Relaxed structures from a DFT study of the Ru vacancy at the prismatic ⟨a⟩ edge dislocation in Ru (P63/mmc)

They can include metastable forms and reference structures, such as a clean host or a free molecule. Learned potentials proposed many of the starting structures, and made any amorphous part.

The defect in the dipole's cell (Ru647), relaxed in PBEsol with the first 420 atoms held:
647
Lattice="36.5623 0 0 1.2785 27.9945 0 0 0 8.4954" pbc="T T T"
Ru 16.396 1.511 0.001
Ru 13.59 1.647 0.001
Ru 35.95 1.571 0.001
Ru 2.203 1.706 0.001
Ru 5.069 1.844 0.001
Ru 10.767 1.772 0.001
Ru 7.897 1.909 0.001
Ru 20.654 3.629 0.001
Ru 17.89 3.741 0.001
Ru 31.65 3.666 0.001
Ru 34.426 3.784 0.001
Ru 0.657 3.914 0.001
Ru 15.121 3.865 0.001
Ru 12.313 3.998 0.001
Ru 3.474 4.056 0.001
Ru 9.509 4.143 0.001
Ru 6.395 4.243 0.001
Ru 22.066 5.915 0.001
Ru 24.777 5.869 0.001
Ru 27.488 5.876 0.001
Ru 30.207 5.932 0.001
Ru 19.352 6 0.001
Ru 32.933 6.026 0.001
Ru 16.627 6.112 0.001
Ru 35.669 6.143 0.001
Ru 13.882 6.231 0.001
Ru 1.887 6.271 0.001
Ru 4.671 6.44 0
Ru 8.126 6.424 0.002
Ru 11.076 6.373 0.001
Ru 23.445 8.224 0.001
Ru 26.122 8.202 0.002
Ru 28.802 8.229 0.001
Ru 20.774 8.295 0.001
Ru 31.477 8.304 0.001
Ru 18.115 8.397 0.001
Ru 34.137 8.417 0.001
Ru 15.479 8.521 0.001
Ru 36.764 8.554 0.001
Ru 2.775 8.739 0.001
Ru 12.884 8.674 0.001
Ru 5.314 8.927 0
Ru 10.343 8.872 0.001
Ru 7.816 8.973 0
Ru 24.787 10.545 0.002
Ru 27.44 10.544 0.001
Ru 22.142 10.601 0.001
Ru 30.089 10.6 0.002
Ru 19.509 10.702 0.001
Ru 32.725 10.705 0.001
Ru 16.89 10.828 0.001
Ru 35.343 10.842 0.001
Ru 1.378 11.002 0.001
Ru 14.286 10.968 0.001
Ru 11.699 11.111 0
Ru 3.963 11.15 0
Ru 9.12 11.232 0
Ru 6.54 11.268 0
Ru 20.863 13.015 0.002
Ru 18.256 13.143 0.001
Ru 33.964 13.14 0.001
Ru 15.657 13.281 0.001
Ru 36.562 13.297 0.001
Ru 2.6 13.446 0.001
Ru 13.059 13.422 0.001
Ru 10.453 13.534 0
Ru 5.211 13.555 0
Ru 7.834 13.588 0
Ru 17.01 15.596 0.001
Ru 1.245 15.732 0.001
Ru 14.404 15.726 0.001
Ru 3.868 15.844 0.001
Ru 11.784 15.834 0.001
Ru 6.508 15.903 0
Ru 9.151 15.898 0
Ru 15.769 18.034 0.001
Ru 2.503 18.141 0.001
Ru 13.133 18.141 0.001
Ru 5.159 18.216 0.001
Ru 7.822 18.243 0
Ru 10.483 18.217 0.001
Ru 14.523 20.439 0.001
Ru 3.776 20.514 0.001
Ru 11.845 20.524 0.001
Ru 6.469 20.566 0.001
Ru 9.158 20.57 0.001
Ru 15.982 22.708 0.001
Ru 2.343 22.786 0.001
Ru 13.249 22.813 0.001
Ru 5.077 22.868 0.001
Ru 7.804 22.904 0.001
Ru 10.526 22.884 0.001
Ru 3.651 25.136 0.001
Ru 14.694 25.067 0.001
Ru 6.417 25.216 0.001
Ru 9.171 25.229 0.001
Ru 11.925 25.176 0.001
Ru 16.175 27.292 0.001
Ru 2.173 27.36 0.001
Ru 13.38 27.418 0.001
Ru 4.981 27.483 0.001
Ru 10.567 27.534 0.001
Ru 7.786 27.562 0.001
Ru 17.763 0.703 2.125
Ru 14.957 0.839 2.125
Ru 0.827 0.902 2.125
Ru 3.659 1.037 2.125
Ru 12.157 0.965 2.125
Ru 6.496 1.134 2.125
Ru 9.307 1.102 2.125
Ru 19.245 2.928 2.125
Ru 16.472 3.05 2.125
Ru 33.07 2.978 2.125
Ru 35.86 3.106 2.125
Ru 2.108 3.243 2.125
Ru 13.678 3.187 2.125
Ru 10.872 3.315 2.124
Ru 4.968 3.399 2.125
Ru 7.934 3.515 2.124
Ru 23.413 5.112 2.125
Ru 26.134 5.093 2.125
Ru 28.861 5.13 2.125
Ru 20.689 5.183 2.125
Ru 31.595 5.213 2.125
Ru 17.957 5.288 2.125
Ru 34.339 5.323 2.125
Ru 0.541 5.446 2.125
Ru 15.217 5.404 2.125
Ru 12.43 5.527 2.125
Ru 3.346 5.568 2.125
Ru 6.318 5.638 2.125
Ru 9.603 5.611 2.124
Ru 24.779 7.427 2.125
Ru 27.469 7.432 2.125
Ru 22.092 7.472 2.125
Ru 30.161 7.484 2.125
Ru 19.414 7.556 2.125
Ru 32.845 7.577 2.125
Ru 16.748 7.666 2.125
Ru 35.508 7.695 2.125
Ru 1.57 7.84 2.125
Ru 14.112 7.795 2.125
Ru 4.108 8.04 2.125
Ru 6.596 8.019 2.122
Ru 11.534 7.96 2.124
Ru 9.025 8.075 2.125
Ru 23.453 9.779 2.125
Ru 26.115 9.755 2.125
Ru 28.778 9.782 2.125
Ru 20.803 9.855 2.125
Ru 31.433 9.858 2.125
Ru 18.169 9.961 2.125
Ru 34.069 9.974 2.125
Ru 15.552 10.085 2.125
Ru 36.681 10.11 2.125
Ru 12.957 10.219 2.124
Ru 2.706 10.267 2.124
Ru 5.28 10.43 2.124
Ru 10.38 10.374 2.124
Ru 7.823 10.495 2.124
Ru 24.786 12.099 2.125
Ru 22.152 12.162 2.125
Ru 19.533 12.269 2.125
Ru 32.691 12.267 2.125
Ru 16.926 12.399 2.125
Ru 35.298 12.409 2.125
Ru 14.328 12.541 2.125
Ru 1.331 12.571 2.125
Ru 3.927 12.704 2.124
Ru 11.735 12.678 2.124
Ru 6.529 12.803 2.124
Ru 9.135 12.777 2.124
Ru 18.28 14.714 2.125
Ru 15.679 14.852 2.125
Ru 36.534 14.86 2.125
Ru 2.579 14.997 2.124
Ru 13.073 14.981 2.124
Ru 5.198 15.096 2.124
Ru 7.83 15.126 2.124
Ru 10.457 15.081 2.124
Ru 17.046 17.167 2.125
Ru 1.212 17.295 2.125
Ru 14.427 17.294 2.125
Ru 3.847 17.399 2.124
Ru 11.796 17.395 2.124
Ru 6.497 17.454 2.124
Ru 9.149 17.451 2.124
Ru 15.822 19.598 2.125
Ru 2.46 19.695 2.125
Ru 13.163 19.7 2.124
Ru 5.136 19.769 2.124
Ru 7.815 19.795 2.124
Ru 10.493 19.772 2.124
Ru 14.585 21.995 2.125
Ru 3.73 22.066 2.125
Ru 6.45 22.121 2.124
Ru 9.16 22.127 2.124
Ru 11.872 22.081 2.124
Ru 2.289 24.333 2.125
Ru 16.049 24.255 2.125
Ru 5.052 24.422 2.124
Ru 10.537 24.442 2.125
Ru 13.284 24.367 2.125
Ru 7.796 24.463 2.124
Ru 17.544 26.485 2.125
Ru 14.748 26.611 2.125
Ru 3.606 26.682 2.125
Ru 11.949 26.733 2.125
Ru 6.4 26.777 2.125
Ru 9.174 26.795 2.124
Ru 16.396 1.511 4.249
Ru 13.59 1.647 4.249
Ru 35.95 1.571 4.249
Ru 2.203 1.706 4.249
Ru 5.069 1.844 4.248
Ru 10.767 1.772 4.249
Ru 7.897 1.909 4.248
Ru 20.654 3.629 4.249
Ru 17.89 3.741 4.249
Ru 31.65 3.666 4.249
Ru 34.426 3.784 4.249
Ru 0.657 3.914 4.249
Ru 15.121 3.864 4.249
Ru 12.313 3.998 4.249
Ru 3.474 4.056 4.248
Ru 9.509 4.143 4.249
Ru 6.395 4.243 4.249
Ru 22.066 5.915 4.249
Ru 24.777 5.869 4.249
Ru 27.488 5.876 4.249
Ru 30.207 5.932 4.249
Ru 19.352 6 4.249
Ru 32.933 6.026 4.249
Ru 16.627 6.112 4.249
Ru 35.669 6.143 4.249
Ru 13.882 6.231 4.248
Ru 1.887 6.271 4.248
Ru 4.671 6.439 4.248
Ru 8.126 6.424 4.25
Ru 11.076 6.373 4.249
Ru 23.445 8.224 4.249
Ru 26.122 8.202 4.249
Ru 28.802 8.229 4.249
Ru 20.774 8.295 4.249
Ru 31.477 8.304 4.249
Ru 18.115 8.397 4.249
Ru 34.137 8.417 4.249
Ru 15.479 8.521 4.249
Ru 36.764 8.554 4.249
Ru 2.775 8.739 4.248
Ru 12.884 8.674 4.248
Ru 5.314 8.927 4.248
Ru 10.343 8.872 4.249
Ru 7.816 8.973 4.247
Ru 24.787 10.545 4.249
Ru 27.44 10.544 4.249
Ru 22.142 10.601 4.249
Ru 30.089 10.6 4.249
Ru 19.509 10.702 4.249
Ru 32.725 10.705 4.249
Ru 16.89 10.828 4.249
Ru 35.343 10.842 4.249
Ru 1.378 11.002 4.248
Ru 14.286 10.968 4.249
Ru 11.699 11.111 4.248
Ru 3.963 11.15 4.248
Ru 9.12 11.232 4.248
Ru 6.54 11.268 4.248
Ru 20.863 13.015 4.249
Ru 18.256 13.143 4.249
Ru 33.964 13.14 4.249
Ru 15.657 13.281 4.249
Ru 36.562 13.297 4.249
Ru 2.6 13.446 4.248
Ru 13.059 13.422 4.248
Ru 10.453 13.534 4.248
Ru 5.211 13.555 4.248
Ru 7.834 13.588 4.248
Ru 17.01 15.596 4.249
Ru 1.245 15.732 4.248
Ru 14.404 15.726 4.248
Ru 3.868 15.844 4.248
Ru 11.784 15.834 4.248
Ru 6.508 15.903 4.248
Ru 9.151 15.898 4.248
Ru 15.769 18.034 4.249
Ru 2.503 18.141 4.248
Ru 13.133 18.141 4.248
Ru 5.159 18.216 4.248
Ru 7.822 18.243 4.248
Ru 10.483 18.217 4.248
Ru 14.523 20.439 4.248
Ru 3.776 20.514 4.248
Ru 11.845 20.524 4.248
Ru 6.469 20.566 4.248
Ru 9.158 20.57 4.248
Ru 15.982 22.708 4.249
Ru 2.343 22.786 4.249
Ru 13.249 22.813 4.248
Ru 5.077 22.868 4.248
Ru 7.804 22.904 4.248
Ru 10.526 22.884 4.248
Ru 3.651 25.136 4.249
Ru 14.694 25.067 4.249
Ru 6.417 25.216 4.248
Ru 9.171 25.229 4.248
Ru 11.925 25.176 4.248
Ru 16.175 27.292 4.249
Ru 2.173 27.36 4.249
Ru 13.38 27.418 4.249
Ru 4.981 27.483 4.249
Ru 10.567 27.534 4.248
Ru 7.786 27.562 4.248
Ru 17.763 0.703 6.373
Ru 14.957 0.839 6.372
Ru 0.827 0.902 6.372
Ru 3.659 1.037 6.372
Ru 12.157 0.965 6.373
Ru 6.496 1.134 6.372
Ru 9.307 1.102 6.372
Ru 19.245 2.928 6.373
Ru 16.472 3.05 6.373
Ru 33.07 2.978 6.373
Ru 35.86 3.106 6.372
Ru 2.108 3.243 6.372
Ru 13.678 3.187 6.373
Ru 10.872 3.315 6.372
Ru 4.968 3.399 6.372
Ru 7.934 3.515 6.372
Ru 23.413 5.112 6.373
Ru 26.134 5.093 6.373
Ru 28.861 5.13 6.373
Ru 20.689 5.183 6.373
Ru 31.595 5.213 6.373
Ru 17.957 5.288 6.373
Ru 34.339 5.323 6.372
Ru 0.541 5.446 6.372
Ru 15.217 5.404 6.373
Ru 12.43 5.527 6.373
Ru 3.346 5.568 6.373
Ru 6.318 5.638 6.373
Ru 9.602 5.611 6.372
Ru 24.779 7.427 6.373
Ru 27.469 7.432 6.373
Ru 22.092 7.472 6.373
Ru 30.161 7.484 6.373
Ru 19.414 7.556 6.373
Ru 32.845 7.577 6.372
Ru 16.748 7.666 6.373
Ru 35.508 7.695 6.373
Ru 1.57 7.84 6.373
Ru 14.112 7.795 6.372
Ru 4.108 8.04 6.372
Ru 6.596 8.019 6.37
Ru 11.534 7.96 6.372
Ru 9.025 8.075 6.372
Ru 23.453 9.779 6.373
Ru 26.115 9.755 6.373
Ru 28.778 9.782 6.373
Ru 20.803 9.855 6.373
Ru 31.433 9.858 6.373
Ru 18.169 9.961 6.373
Ru 34.069 9.974 6.373
Ru 15.552 10.085 6.372
Ru 36.681 10.11 6.372
Ru 12.957 10.219 6.372
Ru 2.706 10.267 6.372
Ru 5.28 10.43 6.371
Ru 10.38 10.374 6.372
Ru 7.823 10.495 6.371
Ru 24.786 12.099 6.373
Ru 22.152 12.162 6.373
Ru 19.533 12.269 6.373
Ru 32.691 12.267 6.373
Ru 16.926 12.399 6.372
Ru 35.298 12.409 6.372
Ru 14.328 12.541 6.372
Ru 1.331 12.571 6.372
Ru 3.927 12.704 6.372
Ru 11.735 12.678 6.372
Ru 6.529 12.803 6.371
Ru 9.135 12.777 6.371
Ru 18.28 14.714 6.372
Ru 15.679 14.852 6.372
Ru 36.534 14.86 6.372
Ru 2.579 14.997 6.372
Ru 13.073 14.981 6.372
Ru 5.198 15.096 6.371
Ru 7.83 15.126 6.372
Ru 10.457 15.081 6.371
Ru 17.046 17.167 6.372
Ru 1.212 17.295 6.372
Ru 14.427 17.294 6.372
Ru 3.847 17.399 6.372
Ru 11.796 17.395 6.372
Ru 6.497 17.454 6.372
Ru 9.149 17.451 6.372
Ru 15.822 19.598 6.372
Ru 2.46 19.695 6.372
Ru 13.163 19.7 6.372
Ru 5.136 19.769 6.372
Ru 7.815 19.795 6.372
Ru 10.493 19.772 6.372
Ru 14.585 21.995 6.372
Ru 3.73 22.066 6.372
Ru 6.45 22.121 6.372
Ru 9.16 22.127 6.372
Ru 11.872 22.081 6.372
Ru 2.289 24.333 6.372
Ru 16.049 24.255 6.372
Ru 5.052 24.422 6.372
Ru 10.537 24.442 6.372
Ru 13.284 24.367 6.372
Ru 7.796 24.463 6.372
Ru 17.544 26.485 6.372
Ru 14.748 26.611 6.372
Ru 3.606 26.682 6.372
Ru 11.949 26.733 6.372
Ru 6.4 26.777 6.372
Ru 9.174 26.795 6.372
Ru 24.764 1.198 0.001
Ru 27.537 1.214 0.001
Ru 21.988 1.26 0.001
Ru 30.325 1.303 0.001
Ru 19.19 1.385 0.001
Ru 33.133 1.437 0.001
Ru 26.142 3.53 0.001
Ru 23.402 3.551 0.001
Ru 28.886 3.571 0.001
Ru 23.481 12.921 0.002
Ru 26.107 12.879 0.001
Ru 28.737 12.908 0.002
Ru 31.356 13.002 0.001
Ru 24.809 15.238 0.002
Ru 27.409 15.209 0.002
Ru 22.207 15.324 0.001
Ru 30.008 15.301 0.002
Ru 32.607 15.427 0.001
Ru 19.611 15.456 0.001
Ru 35.201 15.588 0.001
Ru 23.567 17.636 0.002
Ru 26.131 17.562 0.002
Ru 28.664 17.594 0.002
Ru 31.235 17.727 0.002
Ru 20.987 17.779 0.001
Ru 18.388 17.909 0.001
Ru 33.821 17.886 0.001
Ru 36.432 18.025 0.001
Ru 22.416 20.047 0.002
Ru 24.941 19.954 0.002
Ru 29.839 19.975 0.001
Ru 27.391 20.101 0.002
Ru 19.829 20.202 0.001
Ru 32.376 20.156 0.001
Ru 17.19 20.328 0.001
Ru 34.994 20.303 0.001
Ru 1.093 20.423 0.001
Ru 24.294 22.385 0.001
Ru 30.64 22.411 0.001
Ru 21.504 22.472 0.001
Ru 33.381 22.549 0.001
Ru 18.716 22.591 0.001
Ru 36.163 22.676 0.001
Ru 25.967 24.485 0.002
Ru 28.938 24.532 0.001
Ru 23.047 24.687 0.001
Ru 20.253 24.809 0.001
Ru 31.831 24.751 0.001
Ru 17.465 24.946 0.001
Ru 34.637 24.887 0.001
Ru 37.429 25.021 0.001
Ru 27.434 26.843 0.001
Ru 24.646 26.866 0.001
Ru 30.24 26.912 0.001
Ru 21.775 27.033 0.001
Ru 33.108 27.091 0.001
Ru 18.98 27.157 0.001
Ru 35.917 27.226 0.001
Ru 26.151 0.43 2.124
Ru 23.37 0.455 2.122
Ru 28.947 0.495 2.122
Ru 20.558 0.579 2.124
Ru 31.759 0.632 2.124
Ru 34.575 0.769 2.125
Ru 22.015 2.819 2.124
Ru 24.768 2.765 2.125
Ru 27.523 2.778 2.125
Ru 30.285 2.855 2.124
Ru 27.429 12.099 2.126
Ru 30.067 12.157 2.124
Ru 26.105 14.417 2.124
Ru 28.725 14.449 2.125
Ru 23.489 14.471 2.124
Ru 20.881 14.576 2.125
Ru 31.336 14.553 2.124
Ru 33.937 14.7 2.125
Ru 27.402 16.744 2.123
Ru 24.828 16.782 2.123
Ru 29.978 16.849 2.126
Ru 22.246 16.892 2.125
Ru 19.655 17.029 2.125
Ru 32.562 16.996 2.126
Ru 35.159 17.154 2.125
Ru 23.605 19.135 2.123
Ru 26.136 19.056 2.124
Ru 28.638 19.083 2.13
Ru 31.177 19.245 2.126
Ru 21.059 19.326 2.124
Ru 33.742 19.442 2.125
Ru 18.46 19.473 2.124
Ru 36.366 19.582 2.125
Ru 22.842 21.625 2.133
Ru 25.803 21.589 2.129
Ru 29.175 21.575 2.092
Ru 32.053 21.713 2.137
Ru 20.052 21.766 2.125
Ru 17.309 21.882 2.125
Ru 34.825 21.856 2.125
Ru 1.004 21.972 2.125
Ru 27.518 23.702 2.105
Ru 24.427 23.858 2.125
Ru 30.438 23.921 2.124
Ru 21.616 24 2.127
Ru 18.814 24.131 2.125
Ru 33.276 24.08 2.129
Ru 36.072 24.214 2.125
Ru 26.04 26.089 2.126
Ru 28.844 26.128 2.123
Ru 23.163 26.224 2.128
Ru 20.346 26.35 2.125
Ru 31.725 26.279 2.128
Ru 34.545 26.423 2.125
Ru 37.36 26.558 2.125
Ru 24.762 1.201 4.249
Ru 27.539 1.216 4.249
Ru 21.99 1.263 4.249
Ru 30.324 1.307 4.249
Ru 19.19 1.386 4.249
Ru 33.133 1.437 4.249
Ru 26.142 3.532 4.249
Ru 23.401 3.553 4.249
Ru 28.887 3.573 4.249
Ru 23.48 12.922 4.249
Ru 26.106 12.875 4.249
Ru 28.738 12.905 4.249
Ru 31.356 13.003 4.249
Ru 24.805 15.229 4.249
Ru 27.408 15.207 4.249
Ru 22.205 15.323 4.249
Ru 30.012 15.293 4.249
Ru 32.607 15.428 4.249
Ru 19.611 15.455 4.249
Ru 35.201 15.588 4.249
Ru 26.122 17.521 4.25
Ru 23.565 17.632 4.249
Ru 28.664 17.564 4.25
Ru 31.234 17.726 4.249
Ru 20.984 17.78 4.249
Ru 18.387 17.909 4.249
Ru 33.821 17.889 4.249
Ru 36.432 18.024 4.249
Ru 24.923 19.94 4.248
Ru 22.405 20.036 4.249
Ru 29.836 19.976 4.249
Ru 32.379 20.146 4.249
Ru 19.827 20.2 4.249
Ru 17.19 20.328 4.249
Ru 34.995 20.302 4.249
Ru 1.093 20.423 4.249
Ru 27.551 22.344 4.248
Ru 24.351 22.397 4.249
Ru 30.543 22.423 4.249
Ru 21.497 22.471 4.248
Ru 33.391 22.55 4.249
Ru 18.719 22.591 4.249
Ru 36.158 22.676 4.249
Ru 26.021 24.495 4.249
Ru 28.911 24.571 4.249
Ru 23.056 24.682 4.249
Ru 31.819 24.741 4.249
Ru 20.255 24.811 4.249
Ru 17.465 24.945 4.249
Ru 34.637 24.89 4.249
Ru 37.429 25.02 4.249
Ru 24.624 26.892 4.249
Ru 27.435 26.863 4.249
Ru 30.262 26.939 4.249
Ru 21.777 27.034 4.249
Ru 33.103 27.09 4.249
Ru 18.979 27.158 4.249
Ru 35.918 27.226 4.249
Ru 27.362 19.967 4.252
Ru 26.151 0.43 6.374
Ru 23.37 0.455 6.376
Ru 28.947 0.495 6.376
Ru 20.559 0.579 6.374
Ru 31.759 0.632 6.373
Ru 34.575 0.769 6.372
Ru 22.015 2.819 6.373
Ru 24.768 2.765 6.373
Ru 27.523 2.778 6.373
Ru 30.284 2.855 6.374
Ru 27.429 12.098 6.373
Ru 30.067 12.156 6.373
Ru 26.105 14.418 6.374
Ru 28.725 14.448 6.374
Ru 23.489 14.471 6.374
Ru 20.881 14.576 6.373
Ru 31.336 14.553 6.374
Ru 33.937 14.7 6.373
Ru 27.402 16.745 6.376
Ru 24.827 16.781 6.376
Ru 29.978 16.849 6.374
Ru 22.246 16.891 6.373
Ru 19.654 17.029 6.373
Ru 32.562 16.996 6.373
Ru 35.159 17.154 6.373
Ru 23.605 19.135 6.375
Ru 26.135 19.055 6.375
Ru 28.638 19.083 6.37
Ru 31.178 19.244 6.373
Ru 21.059 19.326 6.374
Ru 33.742 19.442 6.373
Ru 18.461 19.473 6.373
Ru 36.366 19.582 6.373
Ru 22.842 21.625 6.364
Ru 25.805 21.588 6.367
Ru 29.173 21.577 6.409
Ru 32.053 21.713 6.362
Ru 20.052 21.766 6.373
Ru 17.309 21.882 6.372
Ru 34.825 21.856 6.373
Ru 1.004 21.972 6.372
Ru 27.517 23.702 6.391
Ru 24.427 23.858 6.371
Ru 30.438 23.921 6.374
Ru 21.616 24 6.37
Ru 18.815 24.131 6.372
Ru 33.276 24.08 6.369
Ru 36.072 24.214 6.373
Ru 26.04 26.089 6.372
Ru 28.844 26.128 6.375
Ru 23.163 26.223 6.369
Ru 20.346 26.35 6.372
Ru 31.725 26.279 6.37
Ru 34.545 26.423 6.372
Ru 37.36 26.558 6.373
